Relaxed structures: amorphous SiO2/HfO2 with an oxide layer of 50% V and 50% Yb

Each slab has the added oxide between SiO2 below and HfO2 above. Learned potentials melted, quenched and relaxed it. DFT then relaxed only its middle, for up to 12 steps.

A slab (Hf24O112Si24V4Yb4), relaxed in r2SCAN:
168
Lattice="10.5 0 0 0 10.5 0 0 0 29" pbc="T T F"
O 8.543 4.627 5.029
O 1.223 1.496 5.061
O 0.797 4.043 5.053
O 10.306 6.548 5.051
O 3.434 2.932 5.345
O 5.775 4.204 5.29
O 0.224 9.252 5.389
Si 10.056 5 5.534
Si 1.808 2.898 5.669
Si 1.114 0.074 5.842
Si 7.151 4.893 5.853
O 6.842 6.506 5.885
O 2.092 7.518 5.882
Si 0.482 7.724 5.934
O 2.669 10.062 5.895
Si 4.738 3.371 6.247
O 4.549 8.046 6.191
Si 3.081 8.616 6.529
Si 5.918 7.465 6.822
O 5.706 2.26 7.018
O 0.391 0.531 7.21
O 10.038 4.964 7.165
O 1.788 3.089 7.307
O 7.397 4.171 7.3
O 6.677 8.809 7.304
O 8.363 1.619 7.395
O 4.088 4.281 7.444
O 0.072 7.45 7.509
Si 7.131 2.637 7.785
Si 9.507 0.617 8.017
O 5.611 6.534 8.115
O 2.691 8.867 8.095
O 8.942 9.605 8.122
Si 2.647 4.184 8.179
O 1.87 5.605 8.169
Si 0.286 5.98 8.19
Si 7.537 9.067 8.65
O 4.345 0.502 8.951
O 6.582 2.261 9.285
Si 3.183 9.873 9.311
O 9.691 1.145 9.524
O 7.528 7.69 9.507
O 6.787 10.182 9.524
Si 6.387 6.505 9.61
Si 5.746 0.91 9.688
O 2.926 3.73 9.674
O 10.231 5.927 9.677
O 1.939 0.151 9.999
O 7.176 5.143 10.031
O 3.89 8.889 10.365
O 5.355 6.848 10.864
Si 9.324 1.531 11.041
O 8.745 3.04 10.99
Si 2.525 3.727 11.245
Si 0.057 5.553 11.219
O 5.543 1.025 11.308
O 0.965 4.226 11.33
Si 7.899 4.406 11.338
Si 1.77 0.79 11.516
Si 4.526 8.082 11.576
O 2.566 2.18 11.664
O 8.219 0.58 11.819
O 0.189 1.14 11.844
O 9.098 5.392 11.901
O 0.9 6.758 11.896
O 3.521 4.583 12.134
O 6.78 4.138 12.425
O 5.568 9.047 12.42
V 6.594 0.182 12.476
O 3.339 7.603 12.616
O 2.386 10.28 12.565
Si 1.857 7.107 13.145
Yb 5.136 4.827 13.373
O 6.307 1.041 13.79
O 5.695 6.85 13.836
O 7.637 9.225 13.853
O 1.048 8.33 13.95
O 1.99 6.031 14.341
V 6.139 8.353 14.428
Yb 9.718 9.377 14.43
Yb 2.718 9.854 14.519
O 0.812 0.426 15.041
O 4.818 9.221 14.975
O 4.898 3.631 15.145
O 7.435 5.506 15.184
O 3.656 1.127 15.365
O 9.425 7.517 15.482
Yb 0.988 6.787 15.99
V 4.065 2.538 16.111
O 6.723 7.875 16.125
V 8.287 6.354 16.244
O 2.332 8.511 16.295
Si 0.244 0.798 16.498
O 9.736 5.291 16.535
O 9.638 10.055 16.604
O 10.094 2.261 16.728
O 2.578 3.263 16.653
O 4.987 2.255 17.674
O 1.255 0.411 17.798
Hf 9.599 3.811 17.916
O 7.647 5.09 17.935
O 4.32 7.564 17.915
Hf 6.074 8.654 17.877
O 1.277 5.524 17.985
O 8.211 7.552 17.952
Hf 2.759 8.905 18.14
O 4.499 10.074 18.076
O 0.718 8.117 18.213
O 7.582 10.072 18.276
O 4.402 4.8 18.368
Hf 9.446 9.069 18.418
Hf 2.482 3.972 18.503
O 8.073 2.643 18.57
Hf 6.188 3.737 18.566
O 0.61 3.025 19.025
Hf 4.474 0.986 19.541
O 2.908 2.296 19.605
Hf 4.374 6.42 19.605
Hf 7.955 6.375 19.633
O 6.189 7.517 19.562
Hf 7.663 0.998 19.672
Hf 1.151 1.212 19.66
Hf 0.847 6.617 19.669
O 2.66 7.598 19.77
O 9.682 0.147 19.873
O 6.029 2.292 19.949
O 9.628 5.095 19.874
O 9.543 7.703 20.05
O 2.643 10.312 20.026
O 6.24 5.04 20.141
O 2.585 5.139 20.19
O 6.062 10.305 20.198
O 4.386 0.978 21.745
O 7.891 0.978 21.745
O 0.88 0.981 21.75
O 0.889 6.233 21.759
O 4.396 6.233 21.75
O 7.89 6.231 21.754
O 0.887 3.707 21.948
O 4.39 3.704 21.936
O 7.889 3.703 21.945
O 4.386 8.953 21.944
O 7.89 8.95 21.946
O 0.885 8.953 21.951
Hf 2.64 4.823 22.234
Hf 6.14 4.822 22.233
Hf 9.637 4.823 22.24
Hf 2.636 10.07 22.233
Hf 6.138 10.066 22.227
Hf 9.636 10.07 22.234
Hf 0.886 2.235 23.334
Hf 4.388 2.235 23.327
Hf 7.887 2.23 23.331
Hf 0.887 7.486 23.344
Hf 4.389 7.484 23.337
Hf 7.888 7.483 23.341
O 2.636 0.943 23.701
O 6.139 0.939 23.697
O 9.634 0.94 23.707
O 2.646 6.191 23.709
O 6.139 6.188 23.71
O 9.637 6.19 23.716
O 2.641 3.383 23.756
O 6.135 3.381 23.757
O 9.635 3.382 23.764
O 2.637 8.634 23.765
O 6.137 8.632 23.76
O 9.635 8.634 23.768

A slab (Hf24O112Si24V4Yb4), relaxed in r2SCAN:
168
Lattice="10.5 0 0 0 10.5 0 0 0 30" pbc="T T F"
O 4.267 8.167 5.447
O 5.078 5.465 5.501
O 4.216 2.88 5.576
O 3.462 0.288 5.69
O 9.48 2.924 5.888
O 6.843 3.628 5.94
O 1.594 2.156 5.97
Si 5.203 6.975 6.126
O 1.657 8.867 6.086
Si 3.172 1.799 6.247
Si 5.261 3.991 6.201
O 6.788 7.422 6.229
Si 3.259 9.254 6.198
O 10.28 0.239 6.323
O 8.656 5.58 6.41
Si 0.085 1.847 6.519
Si 8.335 3.964 6.514
O 9.494 8.159 6.459
Si 0.212 9.227 6.81
Si 8.275 7.118 6.891
O 4.516 6.729 7.566
O 4.916 3.97 7.813
O 3.715 9.208 7.768
O 3.427 1.845 7.858
O 0.013 2.103 8.12
O 8.313 3.641 8.095
O 0.502 9.185 8.428
O 8.092 7.309 8.511
Si 3.869 7.798 8.566
Si 4.4 2.756 8.786
Si 9.313 2.744 8.988
O 2.362 7.375 8.994
O 5.733 1.923 9.181
Si 1.022 8.091 9.514
O 8.37 1.651 9.708
O 10.368 6.972 9.706
O 4.675 8.074 9.935
O 10.156 3.727 10.017
Si 8.792 7.232 9.961
O 3.497 3.03 10.095
Si 6.842 1.454 10.238
O 1.969 0.781 10.603
O 6.644 10.4 10.618
O 8.528 8.606 10.758
O 1.177 8.839 10.931
O 1.852 5.311 11.043
O 8.275 6.062 10.96
Si 2.693 2.13 11.181
Si 0.636 4.213 11.231
O 6.621 2.406 11.52
Si 4.616 8.191 11.562
Si 7.305 9.271 11.589
Si 1.134 10.294 11.613
O 1.451 2.946 11.814
O 10.156 0.312 11.968
O 6.216 8.101 11.961
O 3.479 7.163 12.088
Si 3.003 5.588 12.212
O 4.263 9.641 12.177
O 4.421 4.834 12.298
O 3.682 1.652 12.374
O 10.115 4.759 12.367
Si 8.713 5.521 12.417
Si 7.254 2.871 12.909
O 7.506 4.512 12.862
O 7.885 10.013 12.906
O 1.913 10.261 13.043
Si 3.477 0.201 13.101
Si 9.145 0.513 13.224
O 8.614 2.067 13.172
O 2.21 5.13 13.595
O 8.802 6.625 13.627
O 6.197 2.864 14.111
Yb 5.447 5.055 14.077
O 3.895 0.324 14.644
O 9.769 0.305 14.682
O 4.914 7.161 14.688
O 1.83 2.32 15.027
V 2.367 3.944 14.969
O 4.062 3.982 15.215
V 8.557 6.681 15.406
Yb 5.449 1.524 15.597
O 7.353 5.308 15.654
O 2.295 7.825 15.674
O 7.178 0.455 15.839
O 7.834 8.053 15.76
V 3.975 7.763 15.982
O 1.57 4.701 16.24
Yb 2.394 0.608 16.333
O 9.058 2.946 16.315
Hf 8.921 0.885 16.419
O 9.756 6.356 16.661
V 7.79 3.96 16.805
O 4.232 9.346 16.807
O 3.841 2.008 16.965
O 6.493 2.976 16.986
O 3.942 6.373 17.033
Yb 1.614 6.505 17.267
O 10.471 10.379 17.333
O 8.138 4.612 18.412
O 2.638 0.395 18.522
O 8.247 0.618 18.495
O 5.406 0.863 18.681
O 3.017 4.407 18.718
O 5.496 4.483 18.715
O 2.85 7.794 18.709
O 8.193 7.976 18.681
Hf 4.398 2.753 18.761
Hf 9.316 6.286 18.822
O 0.231 7.805 18.833
O 5.41 7.853 18.793
Hf 4.367 9.639 18.895
Hf 9.523 9.571 18.947
Hf 4.356 6.122 19.13
O 0.557 5.403 19.152
O 0.671 2.528 19.84
Hf 6.989 0.932 20.112
Hf 1.733 0.943 20.195
Hf 1.713 4.169 20.17
Hf 6.953 4.27 20.235
Hf 6.844 7.958 20.235
O 5.791 2.632 20.317
Hf 1.72 8.079 20.251
O 0.523 9.828 20.286
O 5.821 9.683 20.423
O 5.859 6.119 20.544
O 3.151 2.525 20.551
O 8.456 6.097 20.616
O 8.217 2.659 20.68
O 2.907 6.172 20.68
O 3.096 9.572 20.657
O 8.332 9.634 20.679
O 1.901 0.875 22.301
O 7.15 0.872 22.302
O 1.9 4.373 22.303
O 7.148 4.374 22.303
O 1.9 7.874 22.3
O 7.151 7.87 22.3
O 4.428 0.874 22.502
O 9.68 0.871 22.501
O 4.428 4.377 22.501
O 9.678 4.368 22.502
O 4.429 7.874 22.499
O 9.679 7.871 22.499
Hf 3.318 2.625 22.786
Hf 8.567 2.62 22.787
Hf 3.317 6.126 22.786
Hf 8.568 6.121 22.786
Hf 3.318 9.623 22.786
Hf 8.569 9.622 22.786
Hf 0.656 0.869 23.889
Hf 5.903 0.872 23.888
Hf 0.654 4.369 23.889
Hf 5.903 4.374 23.889
Hf 0.653 7.87 23.887
Hf 5.906 7.872 23.887
O 1.952 2.621 24.259
O 4.758 2.626 24.314
O 7.198 2.622 24.258
O 10.01 2.619 24.314
O 1.952 6.124 24.26
O 4.761 6.126 24.313
O 7.202 6.125 24.26
O 10.011 6.12 24.311
O 1.952 9.622 24.259
O 4.76 9.622 24.313
O 7.2 9.625 24.258
O 10.01 9.62 24.313

A slab (Hf24O112Si24V4Yb4), relaxed in r2SCAN:
168
Lattice="10.5 0 0 0 10.5 0 0 0 30" pbc="T T F"
O 6.141 0.869 5.418
O 4.824 8.987 5.538
O 6.362 3.542 5.644
O 5.346 5.989 5.596
O 8.602 1.873 5.704
O 3.577 0.885 6.038
Si 7.016 2.098 6.044
Si 4.957 0.007 6.146
O 0.947 1.643 6.178
O 10.083 3.88 6.167
O 9.335 6.486 6.228
Si 5.143 7.518 6.205
O 1.465 5.712 6.272
Si 9.977 2.309 6.513
Si 5.979 4.816 6.574
Si 10.425 5.354 6.724
O 6.708 7.78 6.686
O 1.809 9.721 6.83
Si 2.174 0.802 6.858
Si 7.979 6.825 7.104
O 3.753 7.246 7.069
O 7.331 5.355 7.293
Si 2.366 6.455 7.423
O 6.782 2.084 7.657
O 5.356 10.391 7.743
O 5.014 4.557 7.854
O 1.222 7.476 7.968
O 9.706 1.882 8.06
Si 1.21 9.049 8.178
O 10.347 5.186 8.339
O 8.545 7.534 8.424
Si 6.513 0.741 8.514
O 2.41 1.189 8.454
O 2.702 5.34 8.55
O 10.334 9.829 8.453
O 7.905 10.429 8.533
Si 9.359 0.531 8.894
Si 4.13 4.897 9.171
O 2.063 9.455 9.535
Si 2.362 0.512 9.916
O 6.072 1.216 9.977
Si 10.407 4.922 9.969
Si 8.753 7.456 10.036
O 4.713 6.132 10.07
O 3.625 3.744 10.253
O 9.336 0.892 10.46
O 9.995 3.433 10.522
O 9.314 5.987 10.5
O 7.25 7.683 10.635
O 1.28 1.394 10.733
O 1.369 5.079 10.71
O 9.655 8.581 10.68
O 3.68 0.596 10.815
Si 5.216 0.68 11.226
Si 10.337 2.016 11.216
Si 2.604 4.298 11.442
Si 4.246 6.626 11.561
O 3.002 7.647 11.57
O 5.739 9.696 11.584
Si 6.519 8.33 11.886
Yb 9.877 9.894 12.241
O 3.66 5.285 12.297
O 5.504 7.194 12.405
O 5.452 1.697 12.465
O 10.059 1.55 12.699
O 2.062 3.573 12.783
O 1.12 9.143 12.884
Si 2.304 8.066 13.018
O 7.635 8.77 13.04
O 1.785 6.673 13.744
O 3.488 8.789 13.833
Si 5.714 1.641 14.056
O 6.886 0.52 14.28
Hf 2.353 4.895 14.316
Si 7.678 9.664 14.41
O 9.282 9.93 14.478
O 6.093 3.035 14.82
O 4.391 1.21 14.883
O 4.109 5.936 15.045
Yb 3.174 10.061 15.349
O 1.281 1.174 15.408
O 0.809 4.343 15.456
V 0.133 10.36 15.646
O 7.214 8.798 15.712
O 3.151 3.433 15.854
O 1.14 9.092 15.888
O 4.129 8.361 16.381
Hf 4.987 2.868 16.45
O 8.911 6.633 16.498
V 4.203 6.715 16.529
Hf 1.337 2.873 16.557
O 6.122 6.329 16.816
V 7.492 7.418 16.756
O 9.885 0.246 17.089
O 5.789 1.229 17.122
O 2.737 6.048 17.214
O 3.025 0.254 17.481
O 0.071 2.737 18.195
O 5.18 3.931 18.234
O 2.446 2.666 18.398
O 7.685 7.699 18.482
Yb 9.709 6.491 18.704
O 7.936 2.292 18.785
O 0.987 7.844 18.84
O 8.019 10.237 18.759
Hf 6.419 0.959 18.926
O 4.38 7.14 18.875
V 2.826 0.909 18.976
Hf 9.589 1.055 18.988
Yb 6.197 5.896 19.099
Hf 2.415 6.325 19.177
O 8.217 5.115 19.254
O 0.704 5.168 19.305
O 1.046 0.518 19.352
O 4.474 1.431 19.355
Hf 1.148 3.328 19.987
O 6.012 9.815 20.114
O 3.004 9.883 20.105
Hf 4.471 3.324 20.213
O 2.983 4.674 20.164
Hf 7.961 8.865 20.3
Hf 1.009 9.137 20.341
Hf 7.84 3.527 20.352
Hf 4.525 8.538 20.352
O 9.665 10.052 20.538
O 6.052 4.549 20.643
O 9.522 7.488 20.637
O 9.767 2.478 20.677
O 6.335 2.099 20.758
O 2.66 2.189 20.82
O 6.292 7.408 20.773
O 2.656 7.514 20.823
O 0.965 3.385 22.401
O 4.459 3.388 22.399
O 7.967 3.385 22.398
O 0.964 8.634 22.396
O 4.459 8.637 22.396
O 7.967 8.635 22.394
O 0.968 0.858 22.591
O 4.467 0.862 22.59
O 7.968 0.86 22.592
O 0.97 6.107 22.592
O 4.467 6.111 22.591
O 7.969 6.109 22.586
Hf 2.717 1.979 22.884
Hf 6.218 1.977 22.882
Hf 9.719 1.976 22.884
Hf 2.717 7.228 22.882
Hf 6.219 7.227 22.877
Hf 9.72 7.226 22.879
Hf 0.968 4.641 23.985
Hf 4.467 4.644 23.982
Hf 7.969 4.643 23.979
Hf 0.967 9.89 23.981
Hf 4.466 9.893 23.98
Hf 7.968 9.889 23.979
O 6.217 8.601 24.345
O 9.717 8.598 24.348
O 2.719 0.543 24.41
O 6.217 0.541 24.409
O 9.718 0.539 24.41
O 9.718 3.349 24.354
O 2.716 3.352 24.356
O 6.217 3.352 24.35
O 2.72 5.794 24.412
O 6.22 5.792 24.406
O 9.717 5.792 24.408
O 2.715 8.601 24.352

A slab (Hf24O112Si24V4Yb4), relaxed in r2SCAN:
168
Lattice="10.5 0 0 0 10.5 0 0 0 29" pbc="T T F"
O 1.266 4.502 5.093
O 0.423 7.21 5.201
O 9.204 5.132 5.27
O 2.024 1.841 5.418
O 6.231 4.824 5.458
O 7.524 7.031 5.526
O 1.295 9.807 5.486
O 9.134 9.117 5.641
O 6.347 9.361 5.607
Si 0.225 5.643 5.657
O 3.734 3.728 5.802
Si 2.143 3.384 5.922
Si 7.704 5.474 5.864
Si 0.193 8.676 5.926
O 3.873 10.435 6.01
Si 7.675 8.526 6.088
Si 2.305 0.413 6.152
Si 4.957 4.532 6.486
Si 5.14 9.681 6.683
O 4.251 5.845 7.125
O 0.579 5.734 7.251
O 7.866 5.01 7.413
O 4.654 8.32 7.422
O 1.551 3.405 7.464
O 0.396 8.59 7.518
O 2.048 0.667 7.735
O 5.615 3.677 7.703
O 7.579 8.41 7.713
O 5.914 10.472 7.885
O 7.849 2.363 8.152
Si 7.139 3.821 8.232
Si 4.088 7.032 8.212
Si 1.022 4.642 8.376
O 2.556 7.418 8.562
Si 7.001 9.549 8.708
O 10.325 1.409 8.828
Si 1.189 8.236 8.866
O 8.353 10.37 8.915
Si 1.31 0.769 9.147
Si 8.755 1.387 9.079
O 10.25 4.334 9.381
O 2.229 4.945 9.451
O 5.004 6.693 9.517
O 1.37 9.705 9.626
O 7.11 4.211 9.786
O 0.335 7.444 10.005
O 6.397 9.117 10.098
O 1.926 1.801 10.188
O 8.331 1.717 10.611
Si 10.063 4.638 10.949
Si 2.408 5.21 11.041
Si 4.917 6.643 11.14
Si 7.215 4.671 11.294
O 8.704 5.471 11.327
O 3.317 6.485 11.383
O 0.848 5.391 11.615
O 5.827 5.367 11.695
Si 6.7 8.925 11.686
O 10.026 3.214 11.809
O 3.045 3.978 11.887
O 8.188 8.379 11.903
Si 8.602 2.329 12.036
Yb 10.097 7.629 12.006
O 5.518 7.824 12.015
Yb 1.629 2.274 12.128
O 7.457 3.445 12.348
O 6.279 10.216 12.54
O 1.925 0.357 12.61
O 8.936 1.261 13.14
O 1.029 8.482 13.466
O 4.724 2.036 13.668
Si 2.082 9.72 13.68
O 3.638 9.219 13.809
Hf 3.939 3.814 13.872
O 9.884 6.192 13.9
O 3.905 6.04 13.953
Hf 5.338 0.183 14.204
O 2.223 2.986 14.226
Si 8.641 0.452 14.543
O 9.266 9.487 14.497
V 3.973 7.483 14.877
O 7.106 0.631 14.982
O 5.583 8.631 15.043
O 1.617 10.335 15.185
V 9.42 5.637 15.404
O 9.583 1.317 15.594
O 2.509 7.685 15.624
Yb 0.31 8.651 15.577
O 8.99 3.904 15.654
O 8.014 6.517 15.746
O 4.392 3.938 15.814
Yb 2.377 1.764 15.983
O 4.285 0.578 16.12
O 4.887 6.577 16.271
Si 9.694 2.655 16.471
O 0.173 6.184 16.508
Hf 6.609 7.809 16.48
O 0.706 3.134 16.736
O 8.013 9.156 16.844
Hf 4.534 4.898 17.473
O 0.059 9.965 17.706
O 2.813 3.733 17.842
O 9.137 2.096 17.938
O 6.527 3.956 17.927
O 2.832 6.17 17.919
Hf 4.519 10.488 17.963
O 6.414 0.924 18.118
O 2.621 1.081 18.114
Hf 1.158 4.939 18.073
O 6.629 6.404 18.098
O 5.55 8.753 18.113
Hf 8.299 10.449 18.248
O 9.42 4.713 18.349
O 2.927 9.155 18.431
V 7.768 5.021 18.722
V 1.327 10.062 18.878
O 4.601 3.561 19.448
Hf 6.238 2.37 19.51
Hf 2.841 2.542 19.51
O 0.981 3.443 19.549
Hf 2.683 7.375 19.502
O 7.878 9.047 19.517
Hf 6.451 7.739 19.699
Hf 9.61 2.789 19.837
O 1.182 6.065 19.821
O 1.025 8.724 19.839
O 4.518 1.064 19.896
O 0.908 0.943 19.964
O 8.133 1.226 20.035
O 7.806 3.688 19.973
O 7.889 6.245 20.03
O 4.545 6.826 20.019
O 2.756 4.608 21.6
O 6.26 4.599 21.603
O 9.756 4.603 21.6
O 2.751 9.854 21.6
O 6.258 9.85 21.605
O 9.748 9.853 21.603
O 2.757 1.878 21.802
O 6.257 1.875 21.808
O 9.755 1.878 21.804
O 2.754 7.13 21.786
O 6.253 7.124 21.793
O 9.752 7.128 21.79
Hf 1.004 0.764 22.089
Hf 4.504 0.764 22.096
Hf 8.005 0.761 22.097
Hf 1.003 6.013 22.078
Hf 4.502 6.011 22.084
Hf 8.004 6.009 22.084
Hf 2.757 3.35 23.186
Hf 6.258 3.346 23.19
Hf 9.758 3.349 23.188
Hf 2.753 8.594 23.179
Hf 6.255 8.591 23.184
Hf 9.753 8.592 23.182
O 1.008 2.198 23.617
O 4.506 2.198 23.622
O 8.008 2.196 23.625
O 1.005 4.639 23.551
O 4.504 4.637 23.555
O 8.008 4.636 23.558
O 1.004 7.443 23.606
O 4.501 7.442 23.61
O 8.003 7.44 23.61
O 0.999 9.883 23.554
O 4.499 9.882 23.558
O 8.002 9.88 23.563

A slab (Hf24O112Si24V4Yb4), relaxed in r2SCAN:
168
Lattice="10.5 0 0 0 10.5 0 0 0 30" pbc="T T F"
O 4.432 2.27 5.398
O 1.666 3.479 5.515
O 6.175 0.134 5.683
O 9.395 3.806 5.742
O 7.003 2.709 5.816
Si 5.783 1.675 6.125
Si 3.135 2.977 6.131
O 8.606 9.774 6.067
O 6.801 7.912 6.34
O 7.207 5.324 6.358
O 0.163 8.031 6.39
Si 0.353 3.848 6.466
Si 7.929 3.869 6.469
Si 7.053 9.508 6.51
O 0.58 0.2 6.624
O 3.737 4.37 6.696
O 2.503 6.864 6.843
Si 10.016 9.482 6.807
O 2.725 1.775 7.137
O 0.433 5.36 7.083
Si 6.63 6.561 7.245
Si 0.928 6.899 7.296
Si 3.577 5.791 7.442
O 5.041 6.431 7.534
Si 1.262 1.297 7.626
O 0.365 2.667 7.613
O 5.627 1.62 7.76
O 8.175 3.65 8.055
O 6.676 9.743 8.083
O 9.646 9.429 8.375
O 7.392 6.573 8.69
Si 6.426 0.661 8.817
O 2.892 5.455 8.873
O 0.65 7.372 8.851
O 1.536 0.612 9.055
O 7.923 1.244 9.08
Si 7.854 2.857 9.397
Si 10.182 8.453 9.601
O 6.324 3.372 9.772
O 5.601 0.469 10.183
Si 7.725 6.934 10.226
O 8.72 8.179 10.268
Si 2.806 4.942 10.399
O 2.213 3.478 10.542
Yb 2.441 1.444 10.714
O 8.724 3.154 10.733
O 8.565 5.696 10.801
O 4.38 4.956 10.947
O 0.6 8.509 10.97
Si 5.52 3.843 11.113
O 1.917 6.052 11.198
O 6.467 7.137 11.277
O 4.756 2.482 11.613
Si 5.408 0.982 11.72
Si 8.304 4.399 11.698
Si 1.576 7.508 11.791
O 3.022 8.244 11.956
O 3.998 0.213 12.094
O 6.718 4.307 12.116
O 1.441 0.409 12.153
O 6.607 0.836 12.705
Si 3.699 9.331 12.9
O 0.213 2.489 12.987
O 9.167 4.584 13.027
V 6.269 7.445 13.043
Si 0.398 0.884 13.241
O 5.243 8.869 13.248
O 9.512 0.112 13.256
O 0.962 7.223 13.306
O 7.71 8.037 13.618
Si 10.133 3.647 13.914
Yb 7.725 10.193 14.03
O 5.653 6.406 14.228
O 2.913 9.45 14.281
O 0.895 4.574 14.419
O 1.09 0.825 14.761
V 1.108 6.272 14.792
O 9.25 3.044 15.115
O 6.118 3.06 15.105
O 2.593 6.438 15.441
Si 2.11 10.271 15.415
O 10.262 6.544 15.934
O 8.522 0.155 15.966
O 5.984 10.353 16.167
O 3.274 0.476 16.324
Yb 5.334 6.693 16.391
O 1.24 9.302 16.378
O 7.234 5.177 16.466
V 6.328 3.655 16.568
Hf 9.128 1.904 16.689
O 7.244 7.755 16.674
O 4.723 4.524 17.039
Hf 8.69 6.468 17.085
O 4.153 8.484 17.125
V 4.689 10.382 17.21
O 7.373 2.574 17.443
O 0.253 2.69 17.379
Yb 7.629 9.607 17.649
O 9.409 8.177 18.158
Hf 0.571 9.418 18.184
O 9.52 0.394 18.306
O 4.952 1.2 18.348
O 2.705 3.197 18.289
Si 3.737 4.386 18.372
O 2.928 5.834 18.565
O 5.577 6.634 18.722
O 1.738 0.487 18.813
O 5.634 9.488 18.771
O 8.946 5.857 19.002
Hf 1.057 2.528 19.089
Hf 4.133 7.995 19.099
O 2.008 8.282 19.293
O 9.368 2.726 19.68
O 4.655 4.162 19.683
O 7.936 9.535 19.913
O 0.895 4.362 20.139
Hf 9.013 7.894 20.2
Hf 5.356 0.493 20.28
Hf 9.081 0.723 20.333
Hf 1.929 6.041 20.332
Hf 5.831 5.533 20.432
O 10.497 9.473 20.367
Hf 9.163 4.503 20.473
O 3.967 9.414 20.57
Hf 2.098 10.221 20.607
O 7.278 4.264 20.67
O 0.541 1.413 20.92
O 3.663 1.363 20.895
O 7.184 1.351 20.861
O 3.849 6.69 20.873
O 0.181 6.837 20.914
O 7.372 6.981 20.943
O 2.059 0.298 22.517
O 5.56 0.302 22.517
O 9.066 0.298 22.518
O 2.058 5.548 22.518
O 9.066 5.55 22.518
O 5.557 5.551 22.516
O 2.058 2.827 22.713
O 5.555 2.829 22.71
O 9.056 2.827 22.715
O 2.055 8.076 22.717
O 5.554 8.078 22.713
O 9.052 8.076 22.716
Hf 0.307 1.714 23.001
Hf 3.806 1.715 23
Hf 7.305 1.717 23.002
Hf 0.304 6.964 23.004
Hf 3.804 6.966 23.002
Hf 7.303 6.965 23.004
Hf 2.058 4.3 24.102
Hf 5.555 4.301 24.101
Hf 9.059 4.3 24.102
Hf 9.056 9.55 24.102
Hf 2.056 9.551 24.103
Hf 5.555 9.551 24.102
O 0.307 0.344 24.475
O 3.805 0.346 24.473
O 7.307 0.345 24.472
O 0.307 3.154 24.525
O 3.808 3.155 24.527
O 7.304 3.155 24.526
O 0.308 5.595 24.477
O 3.805 5.596 24.475
O 7.307 5.594 24.473
O 0.303 8.404 24.527
O 3.806 8.406 24.528
O 7.301 8.404 24.53
